Relaxed structures from a DFT study of Sc on Si's site in Si (Fd-3m)

They can include metastable forms and reference structures, such as a clean host or a free molecule. Learned potentials proposed many of the starting structures, and made any amorphous part.

A periodic cell (ScSi255, charge -1), relaxed in DD-r2SCAN (8.5% exact exchange):
256
Lattice="-10.8755 10.8755 10.8755 10.8755 -10.8755 10.8755 10.8755 10.8755 -10.8755" pbc="T T T"
Si 9.517 9.516 -9.516
Si 10.877 8.158 -8.155
Si 8.157 10.875 -8.158
Si 9.517 6.798 -6.797
Si 14.914 6.809 -6.758
Si 5.437 5.439 -5.438
Si 10.875 5.438 -5.436
Si 13.561 8.149 -5.405
Si 8.157 8.155 -5.438
Si 8.156 13.593 -5.438
Si 5.436 16.312 -5.435
Si 4.079 4.079 -4.076
Si 9.515 4.08 -4.08
Si 14.956 4.081 -4.08
Si 6.797 6.797 -4.078
Si 12.209 6.798 -4.053
Si 4.078 9.515 -4.08
Si 9.514 9.516 -4.076
Si 6.795 12.21 -4.103
Si 4.076 14.952 -4.078
Si 5.445 13.562 -2.751
Si 5.437 2.719 -2.72
Si 10.875 2.72 -2.719
Si 16.313 2.717 -2.718
Si 2.735 5.438 -2.702
Si 8.155 5.437 -2.718
Si 13.592 5.438 -2.718
Si 5.438 8.157 -2.718
Si 10.859 8.156 -2.702
Si 2.718 10.875 -2.719
Si 8.156 10.875 -2.72
Si 4.081 1.358 -1.356
Si 9.517 1.359 -1.361
Si 14.955 1.361 -1.359
Si 20.391 1.358 -1.358
Si 1.361 4.079 -1.358
Si 6.797 4.077 -1.359
Si 12.236 4.08 -1.359
Si 1.357 9.515 -1.359
Si 6.796 9.518 -1.359
Si 12.233 9.516 -1.358
Si 4.076 12.236 -1.361
Si 6.785 14.915 -1.398
Si 1.359 14.952 -1.361
Si 4.039 17.661 -1.398
Si 4.088 6.798 -1.349
Si 9.505 6.797 -1.349
Si 5.299 16.175 -0.138
Si -0.001 0.002 0
Si 5.439 -0.004 0.002
Si 10.908 0.033 0.008
Si 16.312 -0.001 0.002
Si 2.716 2.719 0
Si 8.157 2.717 -0.001
Si 13.61 2.735 0.001
Si -0.001 5.439 0
Si 5.442 5.436 0.005
Si 10.874 5.437 0.002
Si 2.719 8.157 0.002
Si 8.152 8.159 0.005
Si 5.436 10.878 -0.001
Si 2.685 13.562 0.008
Si 0.001 16.312 -0.001
Si 9.554 -1.321 1.348
Si 4.039 14.915 1.348
Si 14.951 -1.36 1.359
Si 4.039 -1.321 1.371
Si 1.334 1.385 1.361
Si 6.797 1.358 1.36
Si 12.259 1.385 1.359
Si 17.672 1.36 1.36
Si 4.078 4.077 1.36
Si 9.515 4.077 1.359
Si 14.963 4.089 1.36
Si 1.359 6.797 1.36
Si 6.797 6.797 1.36
Si 12.234 6.797 1.36
Si 4.078 9.518 1.359
Si 9.515 9.518 1.36
Si 1.334 12.21 1.358
Si 6.797 12.237 1.36
Si -1.358 14.954 1.359
Si 1.36 17.673 1.36
Si 2.685 0.033 2.712
Si 8.154 -0.004 2.717
Si 13.594 0.002 2.719
Si -0.017 2.735 2.719
Si 5.436 2.717 2.72
Si 10.877 2.719 2.719
Si 16.314 2.72 2.72
Si 2.719 5.437 2.718
Si 8.152 5.436 2.715
Si 13.595 5.439 2.72
Si -0.001 8.155 2.72
Si 5.442 8.159 2.715
Si 10.874 8.157 2.718
Si -2.721 10.875 2.72
Si 2.716 10.875 2.719
Si 8.157 10.878 2.72
Si -0.001 13.593 2.719
Si 5.439 13.598 2.717
Si 2.722 16.315 2.717
Si 5.299 -2.581 2.857
Si 9.554 -4.09 4.117
Si 14.951 -4.079 4.078
Si 1.359 -1.357 4.081
Si 12.232 -1.362 4.076
Si 17.673 -1.37 4.068
Si 6.785 -1.321 4.117
Si -1.362 1.361 4.078
Si 4.076 1.359 4.08
Si 9.513 1.358 4.076
Si 14.954 1.358 4.077
Si -4.079 4.079 4.08
Si 1.357 4.08 4.078
Si 6.796 4.077 4.078
Si 12.233 4.079 4.077
Si -1.36 6.798 4.08
Si 4.088 6.797 4.068
Si 9.505 6.798 4.068
Si -4.079 9.516 4.08
Si 1.361 9.516 4.077
Si 6.797 9.518 4.078
Si -1.36 12.237 4.077
Si 4.081 12.237 4.076
Si 6.808 14.915 4.117
Si 1.361 14.957 4.076
Si 5.439 -5.436 5.434
Si 8.154 -2.721 5.434
Si 13.594 -2.719 5.44
Si -0.002 0 5.438
Si 10.873 -0.002 5.436
Si 16.313 -0.016 5.422
Si 2.718 2.72 5.438
Si 8.156 2.719 5.44
Si 13.594 2.719 5.437
Si 0.001 5.438 5.438
Si 5.438 5.437 5.437
Si 10.859 5.438 5.422
Si -2.718 8.158 5.44
Si 2.735 8.156 5.422
Si 8.155 8.157 5.437
Si 13.592 8.157 5.438
Si -5.438 10.877 5.438
Si 0 10.876 5.437
Si 5.437 10.875 5.44
Si -2.72 13.611 5.422
Si 2.72 13.597 5.436
Si 10.908 -5.43 5.471
Si 5.445 0.033 5.471
Si 8.149 13.562 5.471
Si 9.517 -6.799 6.797
Si 6.797 -4.078 6.796
Si 12.259 -4.08 6.823
Si 4.076 -1.357 6.797
Si 9.513 -1.362 6.795
Si 1.357 1.361 6.799
Si 6.795 1.385 6.823
Si 12.233 1.358 6.796
Si -1.363 4.081 6.799
Si 4.078 4.08 6.799
Si 9.514 4.079 6.796
Si -4.079 6.797 6.799
Si 1.384 6.798 6.772
Si 6.797 6.797 6.797
Si 12.209 6.796 6.772
Si -6.795 9.513 6.799
Si -1.358 9.518 6.798
Si 4.079 9.516 6.796
Si 9.515 9.515 6.799
Si 1.361 12.237 6.796
Si 6.798 12.21 6.823
Si -4.078 12.26 6.772
Si 13.561 5.445 8.124
Si 0.032 8.149 8.124
Si -2.727 10.909 8.124
Si 10.875 -8.157 8.158
Si 8.157 -5.439 8.155
Si 5.436 -2.718 8.155
Si 10.877 -2.719 8.157
Si 2.718 0 8.158
Si 8.156 0.002 8.157
Si -0.003 2.721 8.159
Si 5.437 2.735 8.173
Si 10.874 2.719 8.157
Si -2.721 5.44 8.161
Si 2.719 5.438 8.155
Si 8.157 5.439 8.158
Si -5.437 8.155 8.161
Si 5.437 8.155 8.158
Si 10.875 8.157 8.155
Si -8.155 10.874 8.159
Si 2.719 10.876 8.157
Si 8.156 10.859 8.173
Si 6.797 -6.797 9.514
Si 4.078 -4.078 9.514
Si 9.515 -4.079 9.514
Si 6.796 -1.36 9.514
Si -1.363 1.361 9.519
Si 4.078 1.361 9.518
Si 9.514 1.358 9.517
Si 1.357 4.081 9.519
Si 6.797 4.089 9.526
Si -1.321 6.809 9.477
Si 4.076 6.798 9.516
Si 9.517 6.797 9.516
Si -9.515 9.513 9.519
Si 1.358 9.518 9.514
Si 6.796 9.506 9.527
Si -4.067 9.555 9.477
Si -2.581 8.295 10.738
Si 8.155 -8.156 10.875
Si 5.442 -5.433 10.874
Si 2.719 -2.72 10.875
Si 8.152 -2.723 10.874
Si 0.001 0 10.876
Si 5.438 -0.001 10.875
Si 10.859 -0.016 10.876
Si -2.721 2.723 10.877
Si 2.719 2.717 10.876
Si 8.157 2.72 10.877
Si -0.005 5.44 10.877
Si 5.435 5.442 10.88
Si -8.153 8.155 10.878
Si 2.716 8.158 10.875
Si 8.158 8.152 10.88
Si 9.505 -6.787 12.234
Si 6.797 -4.078 12.235
Si 4.088 -1.37 12.234
Si 9.505 -1.37 12.236
Si 1.384 1.334 12.236
Si 6.797 1.36 12.235
Si -1.321 4.04 12.247
Si 4.076 4.079 12.236
Sc -4.079 6.797 12.235
Si 1.357 6.797 12.235
Si 6.797 6.797 12.235
Si 8.152 -5.433 13.597
Si 5.442 -2.723 13.597
Si 2.735 -0.016 13.594
Si 0.032 2.686 13.587
Si 5.437 2.72 13.593
Si 2.716 5.437 13.596
Si 8.158 5.442 13.59
Si -0.005 8.155 13.593
Si 5.435 8.152 13.59
Si -2.581 5.3 13.733
Si 6.796 4.089 14.944
Si 4.078 -4.079 14.956
Si 1.361 -1.361 14.954
Si -1.358 1.36 14.956
Si 4.079 1.358 14.954
Si 1.358 4.076 14.956
Si 0 -0.001 16.314
Si 2.719 2.719 16.314
Si 1.361 1.358 17.675

A periodic cell (ScSi255, charge +1), relaxed in r2SCAN:
256
Lattice="-10.8885 10.8885 10.8885 10.8885 -10.8885 10.8885 10.8885 10.8885 -10.8885" pbc="T T T"
Si 9.539 9.537 -9.525
Si 10.892 8.167 -8.166
Si 8.168 10.89 -8.165
Si 14.969 6.804 -6.806
Si 6.806 9.529 -6.807
Si 8.162 8.158 -5.453
Si 5.447 5.443 -5.441
Si 16.323 5.448 -5.435
Si 13.61 8.163 -5.446
Si 4.09 4.089 -4.07
Si 14.967 4.077 -4.079
Si 6.807 6.802 -4.081
Si 12.252 6.776 -4.109
Si 4.081 9.529 -4.082
Si 9.535 9.509 -4.1
Si 6.799 12.254 -4.089
Si 4.088 14.981 -4.084
Si 10.882 8.119 -2.761
Si 8.136 10.841 -2.751
Si 5.444 2.719 -2.718
Si 16.316 2.723 -2.702
Si 2.719 5.446 -2.715
Si 8.163 5.433 -2.724
Si 13.607 5.437 -2.724
Si 5.434 8.158 -2.726
Si 2.722 10.89 -2.72
Si 5.452 13.612 -2.715
Si 1.36 4.081 -1.356
Si 6.804 4.076 -1.358
Si 12.249 4.079 -1.359
Si 17.693 4.081 -1.354
Si 4.079 6.801 -1.355
Si 9.523 6.791 -1.365
Si 14.979 6.792 -1.366
Si 6.788 9.509 -1.353
Si 12.258 9.455 -1.421
Si 9.514 12.15 -1.373
Si 4.083 12.253 -1.361
Si 14.962 1.358 -1.349
Si 1.363 9.537 -1.349
Si 0.006 0.002 0.001
Si 16.332 0 0.005
Si 2.719 2.715 0.001
Si 8.166 2.718 0.001
Si 13.608 2.722 0.007
Si 0 5.444 0.004
Si 5.428 5.425 0
Si 10.886 5.438 -0.001
Si 16.333 5.441 0.004
Si 8.127 8.119 -0.005
Si 13.612 8.147 -0.014
Si 2.721 8.167 0.005
Si 10.91 10.667 0.022
Si 0 10.891 0.007
Si 5.441 10.89 0
Si 2.722 13.619 -0.008
Si 0.003 16.332 0.001
Si 4.082 -1.36 1.36
Si 14.972 -1.361 1.364
Si 1.356 1.365 1.363
Si 6.805 1.357 1.361
Si 12.245 1.359 1.357
Si 17.694 1.362 1.365
Si 4.074 4.071 1.364
Si 9.529 4.079 1.361
Si 14.973 4.082 1.367
Si 1.36 6.805 1.365
Si 6.779 6.776 1.364
Si 12.245 6.802 1.358
Si -1.361 9.526 1.366
Si 4.083 9.527 1.364
Si 9.467 9.455 1.37
Si 6.805 12.236 1.375
Si 1.362 12.254 1.357
Si -1.357 14.97 1.361
Si 4.083 14.972 1.358
Si 1.364 17.693 1.361
Si 5.441 -2.719 2.726
Si 10.888 -2.719 2.721
Si 16.335 -2.72 2.722
Si 2.72 0.002 2.722
Si 8.168 -0.001 2.721
Si 13.608 0 2.72
Si -0.008 2.73 2.722
Si 5.443 2.718 2.722
Si 10.895 2.722 2.72
Si 16.336 2.723 2.728
Si 2.72 5.442 2.723
Si 8.164 5.437 2.719
Si 13.608 5.445 2.72
Si 10.874 8.147 2.725
Si -0.001 8.162 2.728
Si 5.442 8.163 2.722
Si 2.722 10.89 2.72
Si 8.166 10.879 2.732
Si 0 13.604 2.72
Si 5.441 13.611 2.721
Si -2.716 16.335 2.719
Si 2.722 16.331 2.721
Si 9.535 -4.066 4.102
Si 14.978 -4.08 4.09
Si 1.364 -1.361 4.083
Si 6.806 -1.359 4.082
Si 12.252 -1.361 4.084
Si -1.362 1.364 4.084
Si 4.083 1.358 4.083
Si 9.539 1.358 4.074
Si 14.971 1.362 4.083
Si -4.084 4.092 4.089
Si 1.357 4.084 4.084
Si 6.809 4.077 4.079
Si 12.254 4.082 4.085
Si -1.371 6.806 4.089
Si 4.081 6.804 4.082
Si 9.522 6.792 4.091
Si 1.359 9.528 4.083
Si 6.801 9.521 4.09
Si -1.361 12.244 4.085
Si 4.083 12.246 4.084
Si -4.07 14.977 4.091
Si 1.363 14.96 4.074
Si 6.788 14.964 4.102
Si -1.355 17.69 4.079
Si 9.467 12.241 4.156
Si 13.61 -2.72 5.447
Si 0 0.001 5.442
Si 5.447 0 5.443
Si 10.892 0 5.444
Si 16.33 -0.004 5.442
Si 2.721 2.722 5.442
Si 8.185 2.723 5.428
Si 13.616 2.723 5.448
Si 5.452 5.448 5.435
Si 10.891 5.441 5.445
Si -2.739 8.174 5.437
Si 2.726 8.169 5.442
Si 8.167 8.163 5.448
Si -0.001 10.883 5.448
Si 5.442 10.889 5.447
Si -2.719 13.607 5.445
Si 2.721 13.606 5.444
Si -0.001 16.313 5.429
Si 10.882 -5.405 5.491
Si 8.162 -2.713 5.453
Si -2.715 2.724 5.453
Si -0.002 5.437 5.453
Si 10.874 10.886 5.464
Si 8.127 13.616 5.491
Si 9.523 -6.801 6.819
Si 6.807 -4.085 6.808
Si 12.252 -4.057 6.835
Si 4.089 -1.368 6.802
Si 9.533 -1.357 6.81
Si 1.374 1.347 6.806
Si 6.834 1.359 6.78
Si 12.253 1.362 6.806
Si -1.352 4.074 6.831
Si 4.101 4.075 6.788
Si 9.534 4.081 6.805
Si -4.088 6.809 6.802
Si 1.356 6.811 6.8
Si 6.808 6.803 6.808
Si 12.246 6.835 6.776
Si -1.371 9.522 6.805
Si 4.081 9.529 6.807
Si 9.522 9.52 6.819
Si 1.36 12.246 6.806
Si 6.779 12.247 6.835
Si -4.114 12.253 6.776
Si -1.359 14.965 6.805
Si 5.491 2.728 8.128
Si 2.769 5.474 8.137
Si 13.61 5.464 8.147
Si -2.742 10.888 8.147
Si 10.886 -8.165 8.173
Si 8.163 -5.442 8.177
Si 5.447 -2.726 8.168
Si 10.888 -2.706 8.186
Si 2.732 -0.01 8.167
Si 8.173 0.003 8.165
Si 0.026 2.695 8.195
Si 10.892 2.721 8.167
Si -2.72 5.442 8.169
Si 8.177 5.447 8.164
Si -5.453 8.174 8.151
Si -0.002 8.158 8.174
Si 5.452 8.176 8.162
Si 10.891 8.166 8.17
Si 2.72 10.888 8.169
Si 8.164 10.891 8.173
Si 0 13.607 8.167
Si 9.529 -9.527 9.532
Si 9.529 -4.083 9.534
Si 6.818 -1.369 9.522
Si 4.156 1.352 9.467
Si 9.531 1.361 9.529
Si -4.058 4.074 9.537
Si 1.46 4.096 9.515
Si 6.819 4.087 9.523
Si 12.251 4.096 9.515
Si -6.8 6.806 9.518
Si -1.352 6.78 9.537
Si 4.101 6.822 9.536
Si 9.534 6.806 9.53
Si -9.523 9.526 9.528
Si -4.084 9.522 9.518
Si 1.357 9.527 9.527
Si 6.809 9.531 9.534
Si -6.804 12.244 9.528
Si -1.374 12.248 9.515
Si 8.166 -8.167 10.893
Si 8.169 -2.723 10.892
Si 5.463 -0.002 10.874
Si -2.694 2.695 10.915
Si 2.943 2.7 10.91
Si 8.172 2.724 10.887
Si -5.437 5.437 10.887
Si 0.026 5.415 10.915
Si 5.491 5.483 10.883
Si -8.161 8.163 10.888
Si -2.715 8.158 10.887
Si 2.721 8.169 10.889
Si 8.185 8.182 10.888
Si -5.441 10.883 10.888
Si -0.008 10.889 10.881
Sc 0.441 2.281 11.33
Si 6.775 -4.053 12.247
Si 4.002 -1.28 12.211
Si 6.808 1.365 12.246
Si -4.089 6.811 12.245
Si -1.362 9.527 12.247
Si 9.514 -6.793 12.251
Si -1.374 4.096 12.349
Si 4.156 4.143 12.258
Si 1.374 6.805 12.264
Si 6.834 6.831 12.252
Si 2.564 0.157 13.454
Si 8.146 -5.425 13.611
Si 5.391 -2.669 13.591
Si 8.165 0.002 13.608
Si 5.463 2.737 13.613
Si 2.731 5.444 13.621
Si -2.752 5.474 13.658
Si 0.021 2.7 13.832
Si 1.321 -1.28 14.891
Si 4.002 1.4 14.891
Si 4.067 -4.058 14.956
Si 6.78 -1.345 14.956
Si 1.369 4.143 15.045
Si 5.436 -5.428 16.325
Si 2.701 -2.67 16.28
Si 5.391 0.02 16.28
Si 2.724 2.737 16.352
Si 4.067 -1.345 17.669
Si 1.357 1.365 17.698
Si 2.719 0.002 19.055

A periodic cell (ScSi255, net moment 1 μB), relaxed in r2SCAN:
256
Lattice="-10.8885 10.8885 10.8885 10.8885 -10.8885 10.8885 10.8885 10.8885 -10.8885" pbc="T T T"
Si 10.887 8.165 -8.166
Si 9.527 6.803 -6.805
Si 6.835 9.505 -6.788
Si 12.248 9.527 -6.806
Si 9.527 12.245 -6.809
Si 5.441 5.418 -5.419
Si 10.889 5.444 -5.445
Si 8.192 8.169 -5.419
Si 5.462 10.867 -5.433
Si 4.083 4.065 -4.067
Si 9.528 4.082 -4.084
Si 14.971 4.099 -4.101
Si 6.808 6.802 -4.084
Si 12.249 6.806 -4.084
Si 4.084 9.526 -4.073
Si 9.545 9.527 -4.067
Si 6.81 12.251 -4.08
Si 4.092 15 -4.054
Si 5.443 2.71 -2.712
Si 16.33 2.747 -2.748
Si 2.723 5.439 -2.719
Si 8.167 5.443 -2.721
Si 13.612 5.447 -2.727
Si 5.449 8.161 -2.719
Si 10.9 8.167 -2.712
Si 2.723 10.887 -2.715
Si 8.17 10.887 -2.719
Si 5.446 13.611 -2.717
Si 2.718 16.348 -2.706
Si 4.081 1.354 -1.355
Si 1.361 4.082 -1.36
Si 6.802 4.083 -1.362
Si 12.248 4.086 -1.366
Si 4.082 6.804 -1.36
Si 9.527 6.808 -1.362
Si 1.36 9.526 -1.358
Si 6.806 9.528 -1.361
Si 4.084 12.25 -1.358
Si 1.362 14.972 -1.357
Si 2.721 2.721 0.001
Si 8.161 2.722 -0.002
Si 13.632 2.733 -0.018
Si 5.443 5.443 0.001
Si 10.888 5.449 -0.002
Si 0.012 5.454 0.001
Si 2.726 8.168 0.001
Si 8.167 8.167 0.001
Si 0 10.887 0.002
Si 5.442 10.884 0.001
Si 2.723 13.61 0.002
Si 8.156 13.598 0.001
Si -0.001 16.331 0.001
Si 12.19 1.42 1.312
Si 17.724 1.378 1.339
Si 4.082 -1.361 1.362
Si 1.359 1.36 1.36
Si 6.802 1.362 1.36
Si -1.343 4.099 1.361
Si 4.081 4.083 1.361
Si 9.498 4.112 1.352
Si 14.972 4.093 1.36
Si 1.368 6.811 1.363
Si 6.796 6.814 1.359
Si 12.248 6.808 1.36
Si -1.361 9.527 1.363
Si 4.082 9.528 1.362
Si 9.527 9.529 1.361
Si 1.367 12.243 1.362
Si 6.799 12.242 1.363
Si -1.347 14.957 1.363
Si 4.083 14.971 1.363
Si 1.359 17.693 1.361
Sc 14.782 -1.173 1.55
Si 2.719 -0.003 2.72
Si 8.159 -0.001 2.721
Si 19.052 -0.002 2.72
Si 0.001 2.723 2.722
Si 5.442 2.721 2.721
Si 16.35 2.733 2.7
Si 10.848 2.762 2.722
Si -2.718 5.447 2.721
Si 2.723 5.444 2.723
Si 8.15 5.46 2.726
Si 13.611 5.451 2.721
Si 0.001 8.167 2.723
Si 5.44 8.17 2.725
Si 10.889 8.168 2.721
Si -2.723 10.889 2.721
Si 2.724 10.886 2.724
Si 8.166 10.887 2.723
Si 0.009 13.601 2.722
Si 5.443 13.609 2.723
Si -2.705 16.315 2.717
Si 2.721 16.333 2.721
Si 13.248 0.362 3.085
Si 4.081 -4.077 4.076
Si 6.802 -1.363 4.084
Si 12.19 -1.41 4.142
Si 4.082 1.355 4.077
Si 9.521 1.358 4.081
Si 15.02 1.42 4.142
Si -4.079 4.086 4.084
Si 1.361 4.082 4.082
Si 6.801 4.083 4.082
Si 12.252 4.089 4.081
Si -1.361 6.806 4.083
Si 4.083 6.805 4.085
Si 9.526 6.809 4.082
Si 1.361 9.527 4.085
Si 6.805 9.527 4.084
Si -1.36 12.248 4.083
Si 4.083 12.249 4.085
Si -4.082 14.971 4.083
Si 1.362 14.97 4.083
Si 6.804 14.971 4.083
Si 5.443 -5.434 5.432
Si 2.721 -2.721 5.443
Si 8.161 -2.725 5.445
Si 0.001 0 5.445
Si 5.442 -0.001 5.444
Si -2.719 2.719 5.442
Si 2.722 2.713 5.435
Si 8.163 2.723 5.445
Si -5.442 5.449 5.445
Si 0 5.444 5.443
Si 5.443 5.443 5.445
Si 10.887 5.447 5.445
Si -2.733 8.167 5.432
Si 2.722 8.165 5.446
Si 8.167 8.167 5.445
Si -0.001 10.888 5.443
Si 5.445 10.888 5.446
Si -2.722 13.609 5.444
Si 2.722 13.611 5.443
Si 13.632 -2.74 5.456
Si 10.848 0 5.484
Si 13.61 2.762 5.484
Si 9.528 -6.806 6.804
Si 6.802 -4.085 6.805
Si 12.248 -4.088 6.808
Si 4.081 -1.361 6.805
Si 9.498 -1.37 6.834
Si 1.361 1.36 6.804
Si 6.801 1.36 6.806
Si 12.252 1.358 6.812
Si -1.361 4.082 6.804
Si 4.081 4.069 6.791
Si 9.527 4.083 6.805
Si -4.082 6.808 6.805
Si 1.361 6.803 6.805
Si 6.805 6.805 6.805
Si 12.25 6.809 6.806
Si -6.805 9.529 6.805
Si -1.378 9.527 6.787
Si 4.084 9.526 6.806
Si 9.541 9.529 6.791
Si -4.085 12.249 6.805
Si 1.365 12.245 6.805
Si 6.807 12.249 6.805
Si 2.727 5.426 8.149
Si -0.025 8.169 8.141
Si 8.184 10.883 8.149
Si 10.889 -8.167 8.166
Si 8.167 -5.443 8.165
Si 5.443 -2.722 8.166
Si 10.888 -2.725 8.171
Si 2.723 0.001 8.167
Si 8.15 0.004 8.182
Si 0 2.721 8.166
Si 5.443 2.723 8.165
Si 10.887 2.723 8.17
Si -2.724 5.443 8.165
Si 8.165 5.445 8.167
Si -5.445 8.167 8.166
Si 5.445 8.165 8.167
Si 10.887 8.167 8.165
Si -8.168 10.887 8.167
Si -2.725 10.887 8.162
Si 2.724 10.886 8.168
Si 0.002 13.608 8.163
Si 9.527 -9.528 9.525
Si 6.808 -6.806 9.524
Si 4.082 -4.083 9.526
Si 9.527 -4.085 9.53
Si 1.367 -1.36 9.534
Si 6.796 -1.363 9.537
Si -1.361 1.361 9.529
Si 4.082 1.362 9.527
Si 9.526 1.36 9.531
Si -4.082 4.083 9.53
Si 1.361 4.083 9.525
Si 6.805 4.082 9.528
Si -6.804 6.814 9.537
Si -1.361 6.802 9.525
Si 4.082 6.781 9.504
Si 9.528 6.805 9.528
Si -9.529 9.527 9.527
Si -4.084 9.528 9.526
Si 1.344 9.505 9.497
Si 6.828 9.528 9.504
Si -1.364 12.251 9.523
Si 4.105 12.266 9.497
Si 2.656 8.086 10.809
Si 5.523 10.954 10.809
Si 10.887 -10.889 10.888
Si 8.192 -8.142 10.891
Si 5.449 -5.441 10.883
Si 2.726 -2.721 10.89
Si 8.167 -2.722 10.89
Si 0.001 0 10.89
Si 5.44 0.003 10.892
Si 2.722 2.723 10.888
Si 8.167 2.723 10.889
Si -5.445 5.443 10.89
Si -0.025 5.418 10.891
Si 5.445 5.445 10.888
Si -8.17 8.17 10.892
Si -2.726 8.161 10.883
Si 8.165 8.165 10.888
Si -5.446 10.884 10.89
Si -0.012 10.867 10.871
Si 1.361 1.362 12.249
Si 6.805 1.362 12.25
Si -1.378 4.065 12.25
Si 4.084 4.084 12.248
Si 1.344 6.775 12.228
Si -1.371 9.526 12.248
Si 9.526 9.526 12.248
Si 6.806 -4.083 12.25
Si 4.082 -1.36 12.25
Si -4.084 6.804 12.25
Si 6.828 6.782 12.25
Si 5.442 -2.721 13.607
Si 2.724 0.002 13.608
Si -0.001 2.721 13.611
Si 5.445 2.723 13.611
Si -2.725 5.439 13.609
Si 2.724 5.446 13.608
Si -0.012 8.148 13.589
Si -5.446 8.168 13.607
Si 5.523 8.087 13.676
Si 4.084 -4.08 14.973
Si 1.367 -1.36 14.966
Si 6.799 -1.36 14.965
Si -1.36 1.36 14.971
Si 4.083 1.362 14.971
Si 1.365 4.083 14.968
Si -1.364 6.8 14.973
Si 4.105 6.775 14.989
Si 2.723 -2.72 16.332
Si 0.009 0 16.324
Si 5.443 0 16.331
Si -2.722 2.721 16.332
Si 2.722 2.721 16.334
Si 0.002 5.441 16.33
Si 1.362 1.36 17.692
